Relaxed crystal structures

Sr2IrTeO6 (C2/m), relaxed in r2SCAN:
{"group": "I2/m", "cell": {"a": 5.84, "b": 5.656, "c": 8.004, "beta": 89.84}, "sites": [["Sr", "4i", 0.5075, 0, 0.253], ["Ir", "2a", 0, 0, 0], ["Te", "2c", 0.5, 0.5, 0], ["O", "4i", 0.0824, 0, 0.2497], ["O", "8j", 0.2534, 0.2493, -0.0461]]}

Sr2ScIrAsO3 (P4/nmm), relaxed in r2SCAN:
{"group": "P4/nmm", "origin": 2, "cell": {"a": 4.073, "c": 15.704}, "sites": [["Sr", "2c", 0.75, 0.75, 0.1886], ["Sr", "2c", 0.75, 0.75, 0.4139], ["Sc", "2c", 0.25, 0.25, 0.3076], ["Ir", "2a", 0.75, 0.25, 0], ["As", "2c", 0.25, 0.25, 0.0887], ["O", "4f", 0.75, 0.25, 0.2872], ["O", "2c", 0.25, 0.25, 0.4333]]}

Sr2GaIrAsO3 (P4/nmm), relaxed in r2SCAN:
{"group": "P4/nmm", "origin": 2, "cell": {"a": 3.95, "c": 15.936}, "sites": [["Sr", "2c", 0.75, 0.75, 0.194], ["Sr", "2c", 0.75, 0.75, 0.415], ["Ga", "2c", 0.25, 0.25, 0.3154], ["Ir", "2a", 0.75, 0.25, 0], ["As", "2c", 0.25, 0.25, 0.0902], ["O", "4f", 0.75, 0.25, 0.2935], ["O", "2c", 0.25, 0.25, 0.4327]]}

Sr2GaIrAsO3 (P4/nmm), relaxed in PBEsol:
{"group": "P4/nmm", "origin": 2, "cell": {"a": 3.94, "c": 15.738}, "sites": [["Sr", "2c", 0.75, 0.75, 0.1931], ["Sr", "2c", 0.75, 0.75, 0.4145], ["Ga", "2c", 0.25, 0.25, 0.314], ["Ir", "2a", 0.75, 0.25, 0], ["As", "2c", 0.25, 0.25, 0.0916], ["O", "4f", 0.75, 0.25, 0.2921], ["O", "2c", 0.25, 0.25, 0.4329]]}

Sr3LaGa2Ir2As2O6 (P4mm), relaxed in r2SCAN:
{"group": "P4mm", "cell": {"a": 3.967, "c": 15.73}, "sites": [["Ir", "2c", 0.5, 0, 0], ["As", "1a", 0, 0, 0.0902], ["La", "1b", 0.5, 0.5, 0.1823], ["O", "2c", 0.5, 0, 0.2859], ["Ga", "1a", 0, 0, 0.3085], ["Sr", "1b", 0.5, 0.5, 0.4143], ["O", "1a", 0, 0, 0.4272], ["O", "1b", 0.5, 0.5, 0.5646], ["Sr", "1a", 0, 0, 0.5855], ["Ga", "1b", 0.5, 0.5, 0.6846], ["O", "2c", 0.5, 0, 0.7035], ["Sr", "1a", 0, 0, 0.8072], ["As", "1b", 0.5, 0.5, 0.9069]]}

Sr2AlIrAsO3 (P4/nmm), relaxed in r2SCAN:
{"group": "P4/nmm", "origin": 2, "cell": {"a": 3.88, "c": 15.976}, "sites": [["Sr", "2c", 0.75, 0.75, 0.1955], ["Sr", "2c", 0.75, 0.75, 0.4165], ["Al", "2c", 0.25, 0.25, 0.3175], ["Ir", "2a", 0.75, 0.25, 0], ["As", "2c", 0.25, 0.25, 0.092], ["O", "4f", 0.75, 0.25, 0.297], ["O", "2c", 0.25, 0.25, 0.4293]]}

Sr2AlIrSbO3 (P4/nmm), relaxed in r2SCAN:
{"group": "P4/nmm", "origin": 2, "cell": {"a": 3.917, "c": 16.821}, "sites": [["Sr", "2c", 0.75, 0.75, 0.2123], ["Sr", "2c", 0.75, 0.75, 0.4208], ["Al", "2c", 0.25, 0.25, 0.3275], ["Ir", "2a", 0.75, 0.25, 0], ["Sb", "2c", 0.25, 0.25, 0.1003], ["O", "4f", 0.75, 0.25, 0.3082], ["O", "2c", 0.25, 0.25, 0.4334]]}

Sr4Al2Ir2SbAsO6 (P4mm), relaxed in r2SCAN:
{"group": "P4mm", "cell": {"a": 3.896, "c": 16.451}, "sites": [["Ir", "2c", 0.5, 0, 0], ["Sb", "1a", 0, 0, 0.1057], ["Sr", "1b", 0.5, 0.5, 0.2254], ["O", "2c", 0.5, 0, 0.3229], ["Al", "1a", 0, 0, 0.3436], ["Sr", "1b", 0.5, 0.5, 0.4405], ["O", "1a", 0, 0, 0.4517], ["O", "1b", 0.5, 0.5, 0.5886], ["Sr", "1a", 0, 0, 0.6026], ["Al", "1b", 0.5, 0.5, 0.6975], ["O", "2c", 0.5, 0, 0.7163], ["Sr", "1a", 0, 0, 0.8157], ["As", "1b", 0.5, 0.5, 0.9136]]}

Sr4Al2Ir2SbAsO6 (P4mm), relaxed in PBEsol:
{"group": "P4mm", "cell": {"a": 3.888, "c": 16.218}, "sites": [["Ir", "2c", 0.5, 0, 0], ["Sb", "1a", 0, 0, 0.107], ["Sr", "1b", 0.5, 0.5, 0.2236], ["O", "2c", 0.5, 0, 0.3208], ["Al", "1a", 0, 0, 0.3413], ["Sr", "1b", 0.5, 0.5, 0.4394], ["O", "1a", 0, 0, 0.4514], ["O", "1b", 0.5, 0.5, 0.5879], ["Sr", "1a", 0, 0, 0.6026], ["Al", "1b", 0.5, 0.5, 0.6989], ["O", "2c", 0.5, 0, 0.7173], ["Sr", "1a", 0, 0, 0.8164], ["As", "1b", 0.5, 0.5, 0.912]]}

Sr3CaAl2Ir2SbAsO6 (P4mm), relaxed in r2SCAN:
{"group": "P4mm", "cell": {"a": 3.882, "c": 16.104}, "sites": [["Ir", "2c", 0.5, 0, 0], ["Sb", "1a", 0, 0, 0.1086], ["Sr", "1b", 0.5, 0.5, 0.2315], ["O", "2c", 0.5, 0, 0.3314], ["Al", "1a", 0, 0, 0.3525], ["Sr", "1b", 0.5, 0.5, 0.452], ["O", "1a", 0, 0, 0.463], ["O", "1b", 0.5, 0.5, 0.604], ["Sr", "1a", 0, 0, 0.6164], ["Al", "1b", 0.5, 0.5, 0.7165], ["O", "2c", 0.5, 0, 0.7339], ["Ca", "1a", 0, 0, 0.8228], ["As", "1b", 0.5, 0.5, 0.9113]]}

BaSr3Al2Ir2SbAsO6 (P4mm), relaxed in r2SCAN:
{"group": "P4mm", "cell": {"a": 3.906, "c": 16.896}, "sites": [["Ir", "2c", 0.5, 0, 0], ["Sb", "1a", 0, 0, 0.1022], ["Sr", "1b", 0.5, 0.5, 0.2181], ["O", "2c", 0.5, 0, 0.3126], ["Al", "1a", 0, 0, 0.333], ["Sr", "1b", 0.5, 0.5, 0.427], ["O", "1a", 0, 0, 0.4381], ["O", "1b", 0.5, 0.5, 0.5705], ["Sr", "1a", 0, 0, 0.5859], ["Al", "1b", 0.5, 0.5, 0.6758], ["O", "2c", 0.5, 0, 0.6951], ["Ba", "1a", 0, 0, 0.8062], ["As", "1b", 0.5, 0.5, 0.9165]]}

Sr4Al2Ir2SbAsO6 (Pc), relaxed in r2SCAN:
{"group": "Pc", "cell": {"a": 16.282, "b": 5.719, "c": 5.632, "beta": 89.9}, "sites": [["Ir", "2a", 0, 0.0002, 0.25], ["Ir", "2a", 0.0115, 0.5002, 0.2497], ["Sb", "2a", 0.109, 0.7673, -0.0005], ["Sr", "2a", 0.2244, 0.2782, 0.0003], ["O", "2a", 0.3294, 0.0376, 0.2695], ["O", "2a", 0.3179, 0.5632, 0.1919], ["Al", "2a", 0.3522, 0.8135, 0.0458], ["Sr", "2a", 0.4415, 0.3033, 0.0374], ["O", "2a", 0.4587, 0.7603, 0.0165], ["O", "2a", 0.5881, 0.2616, 0.0163], ["Sr", "2a", 0.6078, 0.8025, 0.036], ["Al", "2a", 0.6953, 0.3112, 0.0464], ["O", "2a", 0.7171, 0.5358, 0.271], ["O", "2a", 0.7261, 0.0604, 0.1993], ["Sr", "2a", 0.8231, 0.7756, 0.0029], ["As", "2a", 0.9217, 0.2654, 0.0003]]}

Sr3CaAl2Ir2SbAsO6 (Pc), no spin, relaxed in r2SCAN:
{"group": "Pc", "cell": {"a": 16.013, "b": 5.656, "c": 5.597, "beta": 89.08}, "sites": [["Ir", "2a", -0.0126, -0.0004, 0.251], ["Ir", "2a", 0, 0.5007, 0.25], ["Sb", "2a", 0.1002, 0.7677, -0.0058], ["Sr", "2a", 0.2201, 0.2765, -0.0099], ["O", "2a", 0.326, 0.0356, 0.2547], ["O", "2a", 0.3157, 0.5574, 0.1802], ["Al", "2a", 0.3494, 0.8092, 0.0282], ["Sr", "2a", 0.4427, 0.2961, 0.015], ["O", "2a", 0.4582, 0.7619, -0.0034], ["O", "2a", 0.5933, 0.263, 0.0104], ["Sr", "2a", 0.6102, 0.7906, -0.0076], ["Al", "2a", 0.7043, 0.3, -0.0214], ["O", "2a", 0.7241, 0.5325, -0.2475], ["O", "2a", 0.7291, 0.0489, -0.2001], ["Ca", "2a", 0.8184, 0.7808, 0.0035], ["As", "2a", 0.9074, 0.2673, 0.0052]]}

Sr3CaAl2Ir2SbAsO6 (Pc), relaxed in r2SCAN:
{"group": "Pc", "cell": {"a": 16.07, "b": 5.557, "c": 5.542, "beta": 89.53}, "sites": [["Ir", "2a", -0.004, 0, 0.25], ["Ir", "2a", 0.0025, 0.5003, 0.2496], ["Sb", "2a", 0.1075, 0.7603, -0.0032], ["Sr", "2a", 0.2313, 0.27, -0.0054], ["O", "2a", 0.3355, 0.0285, 0.2619], ["O", "2a", 0.3263, 0.5451, 0.1951], ["Al", "2a", 0.3584, 0.7963, 0.0295], ["Sr", "2a", 0.4552, 0.2797, 0.0185], ["O", "2a", 0.4673, 0.757, 0.0032], ["O", "2a", 0.606, 0.2563, 0.0093], ["Sr", "2a", 0.6207, 0.7563, 0.0088], ["Al", "2a", 0.7188, 0.2542, 0.0066], ["O", "2a", 0.736, 0.5001, -0.2436], ["O", "2a", 0.7349, 0, -0.2437], ["Ca", "2a", 0.8252, 0.7525, 0.0041], ["As", "2a", 0.9118, 0.2573, 0.0022]]}
